Relaxed structures: P4/mmm NbRu(110) on Pnma IrSi(101)

2 cells of NbRu(110) on 1 of IrSi(101), with [001] along [010]; the film is strained by −3.0% and −4.5% in the plane and +6.0% along its normal. The learned potential PET-MAD placed the film on the substrate, for up to three pairs of terminations. DFT then relaxed up to 6 Å on each side of the interface, with the rest of the substrate held and the rest of the film rigid, and the same atoms of each slab alone.

The interface (12 Ir, 12 Nb, 12 Ru and 12 Si atoms), relaxed in r2SCAN+rVV10:
48
Lattice="3.2476 0 0 0 8.3399 0 0 0 38.4" pbc="T T F"
Si 0.804 4.07 6.98
Si 0.807 0.392 7.41
Ir 2.43 2.258 7.576
Ir 0.808 6.362 7.715
Ir 2.431 8.289 9.27
Ir 0.808 4.035 9.35
Si 2.433 5.847 9.414
Si 2.435 2.252 9.997
Si 0.809 0.346 10.992
Si 0.814 5.109 11.514
Ir 0.812 2.663 11.743
Ir 2.436 6.856 11.692
Ir 0.811 0.419 13.446
Ir 2.436 4.627 13.421
Si 2.435 2.192 13.622
Si 2.435 6.944 14.132
Si 0.812 5.031 15.141
Si 0.811 1.48 15.65
Ir 2.435 3.234 15.846
Ir 0.812 7.373 15.893
Ir 2.435 0.956 17.544
Ir 0.811 5.03 17.642
Si 2.435 6.842 17.592
Si 2.435 3.291 18.231
Nb 0.811 8.136 19.468
Ru 2.435 6.022 19.867
Ru 2.435 1.819 20.18
Nb 0.811 3.984 20.35
Ru 2.435 7.824 21.911
Nb 0.811 1.389 22.248
Nb 0.812 5.752 22.331
Ru 2.435 3.482 22.579
Nb 0.811 7.493 24.361
Nb 0.811 3.39 24.619
Ru 2.434 1.275 24.665
Ru 2.435 5.424 24.791
Nb 0.811 1.265 26.89
Ru 2.435 3.352 26.904
Nb 0.811 5.435 26.89
Ru 2.435 7.522 26.904
Ru 2.43 1.263 29.205
Nb 0.812 3.349 29.183
Ru 2.43 5.433 29.205
Nb 0.812 7.519 29.183
Ru 2.446 3.349 31.302
Ru 2.446 7.519 31.302
Nb 0.816 1.266 31.527
Nb 0.816 5.436 31.527

The slab of Pnma IrSi(101) alone (12 Ir and 12 Si atoms), relaxed in r2SCAN+rVV10:
24
Lattice="3.2476 0 0 0 8.3399 0 0 0 25.6" pbc="T T F"
Si 0.804 4.07 7.213
Si 0.807 0.392 7.644
Ir 2.43 2.258 7.809
Ir 0.808 6.362 7.949
Ir 2.431 8.289 9.504
Ir 0.808 4.035 9.584
Si 2.433 5.847 9.648
Si 2.435 2.252 10.23
Si 0.809 0.346 11.226
Si 0.814 5.109 11.747
Ir 2.436 6.856 11.926
Ir 0.812 2.663 11.977
Ir 2.436 4.62 13.623
Ir 0.812 0.41 13.699
Si 2.436 2.176 13.862
Si 2.436 6.916 14.365
Si 0.813 5.002 15.399
Si 0.813 1.402 15.968
Ir 2.436 3.241 16.036
Ir 0.813 7.286 16.12
Ir 2.436 0.885 17.641
Ir 0.813 4.979 17.845
Si 2.437 6.839 17.984
Si 2.437 3.152 18.42

The strained slab of P4/mmm NbRu(110) alone (12 Nb and 12 Ru atoms), relaxed in r2SCAN+rVV10:
24
Lattice="3.2476 0 0 0 8.3399 0 0 0 25.6" pbc="T T F"
Nb 0.804 3.962 6.971
Nb 0.804 8.132 6.971
Ru 2.452 1.877 7.368
Ru 2.452 6.047 7.368
Nb 0.812 1.877 9.383
Ru 2.426 3.962 9.415
Nb 0.812 6.047 9.383
Ru 2.426 8.132 9.415
Ru 2.435 1.878 11.605
Ru 2.435 6.048 11.605
Nb 0.806 3.962 11.735
Nb 0.806 8.132 11.735
Nb 0.807 1.874 13.932
Ru 2.431 3.96 13.946
Nb 0.807 6.044 13.932
Ru 2.431 8.13 13.946
Ru 2.426 1.872 16.247
Nb 0.808 3.958 16.224
Ru 2.426 6.042 16.247
Nb 0.808 8.127 16.224
Ru 2.441 3.958 18.344
Ru 2.441 8.128 18.344
Nb 0.812 1.875 18.569
Nb 0.812 6.045 18.569
